Relaxed point defects in LuLi3I6 (C2)

Each is one defect in a periodic cell, named by the atoms that it adds and removes. Nearby atoms may have rearranged, and its site needn't be the most stable one. Unless it was free, the lattice is the bulk crystal's, which may come from another functional.

Te in place of one I atom (I29Li15Lu5Te, charge +1), loosely relaxed in r2SCAN+rVV10:
50
Lattice="10.2103 0 -7.0645 8.6189 6.5206 6.8412 8.6189 -6.5206 6.8412" pbc="T T T"
I 11.673 -0.811 -5.036
Li 11.294 2.258 -2.479
I 13.997 2.243 -1.852
I 13.694 -1.999 -1.843
I 10 0.014 -1.735
Lu 15.072 0.004 -0.161
Li 15.032 4.543 -0.155
Li 11.333 -1.975 -0.1
Lu 7.575 -0.01 -0.094
I 16.388 -6.482 1.404
I 16.45 -2.113 1.421
I 20.263 -0.987 1.447
Te 20.216 -4.46 1.533
I 12.46 -4.298 1.547
I 8.889 -2.099 1.507
I 12.645 4.477 1.533
I 12.708 -0.075 1.584
I 16.415 2.05 1.571
I 8.721 2.221 1.649
I 5.216 -0.137 1.652
Li 15.118 -4.31 2.318
Li 11.412 2.179 2.315
Li 4.131 2.229 2.373
Li 17.949 -0.081 2.931
Li 23.46 2.182 4.308
Li 12.296 -4.448 4.412
Li 8.554 2.199 4.443
Li 16.119 2.323 4.377
I 18.864 2.098 4.829
I 7.418 -4.172 4.881
I 11.122 -2.043 4.898
I 22.299 -0.152 4.939
I 18.516 -2.024 5.041
I 14.819 4.596 4.953
I 10.963 6.345 5.023
I 14.984 -4.259 5.104
I 7.236 -0.029 5.116
I 14.847 -0.008 5.096
I 11.19 2.144 5.207
I 7.302 4.429 5.312
Li 8.609 -2.026 6.338
Lu 8.473 -6.308 6.602
Li 12.557 4.576 6.643
Lu 12.417 -0.159 6.745
Lu 19.95 0.014 6.726
Li 16.188 -2.001 6.813
I 17.532 -0.036 8.416
I 13.922 -1.945 8.538
I 13.206 2.207 8.525
Li 16.016 2.191 8.763

Te in place of one I atom (I29Li15Lu5Te, charge +3), relaxed in r2SCAN+rVV10:
50
Lattice="10.2103 0 -7.0645 8.6189 6.5206 6.8412 8.6189 -6.5206 6.8412" pbc="T T T"
I 11.638 1.088 -5.139
I 13.549 -2.022 -2.019
I 13.957 2.19 -2.018
I 9.952 -0.024 -1.894
Li 11.533 1.867 -0.587
Li 18.204 -2.234 -0.378
Li 11.191 -2.027 -0.297
Lu 14.974 -0.043 -0.348
Li 15.116 4.338 -0.277
Lu 7.618 -0.129 -0.142
I 12.613 4.26 1.242
I 12.56 -0.029 1.399
I 16.493 6.243 1.417
I 16.133 -2.133 1.459
I 20.281 0.426 1.519
I 16.244 1.983 1.486
I 8.799 2.138 1.518
I 12.441 -4.426 1.597
I 9 -2.073 1.6
I 5.224 -0.182 1.576
Te 20.164 -2.478 1.778
Li 4.139 2.196 2.246
Li 15.151 -4.599 2.253
Li 11.447 2.182 2.521
Li 17.565 -0.037 2.953
Li 23.524 2.279 4.143
Li 8.596 1.945 4.344
Li 15.878 2.22 4.289
Li 12.337 -4.715 4.445
I 18.884 -2.216 4.477
I 14.827 4.606 4.797
I 7.507 -4.343 4.874
I 14.759 -0.244 4.939
I 22.482 -0.089 4.926
I 18.641 2.011 4.891
I 15.012 -4.334 5.071
I 7.214 -0.227 5.088
I 10.945 6.095 5.08
I 11.246 2.055 5.192
I 7.347 4.174 5.223
I 10.982 -2.378 5.893
Lu 20.074 0.02 6.571
Li 12.748 4.46 6.602
Li 15.934 -2.207 6.801
Lu 12.603 -0.008 6.889
I 17.639 -0.389 8.167
I 13.724 2.3 8.373
Li 16.484 2.018 8.566
I 13.949 -1.86 8.707
Lu 17.021 -0.012 13.337

Te in place of one I atom (I29Li15Lu5Te, atomic moments summing to 0.6 μB), relaxed in r2SCAN+rVV10:
50
Lattice="10.2103 0 -7.0645 8.6189 6.5206 6.8412 8.6189 -6.5206 6.8412" pbc="T T T"
Li 11.277 2.284 -2.617
I 13.689 -2.019 -1.876
I 13.956 2.205 -1.903
I 9.976 -0.019 -1.846
Li 11.29 -1.996 -0.173
Lu 15.034 -0.035 -0.183
Li 15.132 4.514 -0.179
Lu 7.585 -0.072 -0.113
Li 18.611 -2.086 -0.014
Te 20.049 -4.277 1.25
I 20.229 4.556 1.441
I 12.631 -0.064 1.528
I 20.151 -0.061 1.512
I 16.21 2.194 1.524
I 12.697 4.502 1.55
I 16.541 6.459 1.467
I 12.43 -4.307 1.576
I 8.956 -1.999 1.637
I 16.309 -2 1.597
I 5.177 -0.123 1.59
I 8.663 2.192 1.618
Li 18.932 2.273 2.135
Li 15.146 -4.387 2.153
Li 11.373 2.225 2.217
Li 3.86 2.136 2.309
Li 23.57 2.197 4.266
Li 12.341 -4.51 4.396
Li 16.047 2.055 4.374
Li 8.493 2.11 4.48
I 7.439 -4.362 5.024
I 15.028 -4.378 5.023
I 18.54 -2.029 5.005
I 22.341 -0.086 4.997
I 18.767 2.209 4.992
I 11.05 6.245 4.966
I 14.689 -0.204 5.083
I 11.207 2.022 5.076
I 7.278 4.431 5.146
I 14.863 4.417 5.067
I 7.246 -0.175 5.201
I 10.989 -2.368 5.478
Lu 19.923 -0.045 6.691
Li 16.127 -2.069 6.78
Li 12.41 4.455 6.773
Lu 12.362 -0.112 6.899
I 17.496 -0.079 8.38
I 13.509 2.189 8.484
I 13.791 -2.03 8.603
Li 16.241 2.216 9.049
Lu 17.307 -0.035 13.562

Te in place of one I atom (I29Li15Lu5Te, charge +2, atomic moments summing to 0.6 μB), loosely relaxed in r2SCAN+rVV10:
50
Lattice="10.2103 0 -7.0645 8.6189 6.5206 6.8412 8.6189 -6.5206 6.8412" pbc="T T T"
I 11.664 0.501 -5.045
I 13.59 -2.023 -1.97
I 13.898 2.168 -1.934
I 9.987 -0.01 -1.819
Li 11.397 2.076 -0.548
Lu 15.011 -0.045 -0.279
Li 15.054 4.35 -0.275
Li 11.224 -2.081 -0.232
Lu 7.604 -0.06 -0.136
I 16.311 -2.133 1.427
I 20.231 -0.115 1.432
I 12.627 4.282 1.398
I 16.435 6.296 1.366
I 12.472 -4.421 1.54
I 12.598 -0.056 1.461
I 16.359 1.986 1.477
Te 20.238 -3.127 1.552
I 8.929 -2.087 1.557
I 5.216 -0.095 1.575
I 8.847 2.171 1.557
Li 15.161 -4.519 2.255
Li 4.045 2.276 2.34
Li 11.488 2.134 2.601
Li 17.666 -0.139 3.049
Li 23.428 2.184 4.192
Li 16.06 2.326 4.265
Li 12.316 -4.521 4.389
Li 8.579 2 4.369
I 14.831 4.614 4.847
I 7.418 -4.283 4.913
I 18.669 -2.178 4.889
I 22.372 -0.187 4.914
I 18.77 2.02 4.852
I 7.175 -0.173 5.029
I 14.854 -0.064 4.951
I 15.025 -4.29 5.052
I 10.956 6.227 5.057
I 11.087 -2.159 5.185
I 7.293 4.251 5.151
I 11.184 2.147 5.274
Li 8.321 -2.112 6.56
Lu 19.966 -0.069 6.628
Li 12.714 4.51 6.624
Li 16.215 -2.066 6.663
Lu 12.542 -0.107 6.756
I 17.587 -0.206 8.36
I 13.494 2.249 8.416
I 13.969 -1.928 8.517
Li 16.247 2.102 8.709
Lu 17.004 0.019 13.306
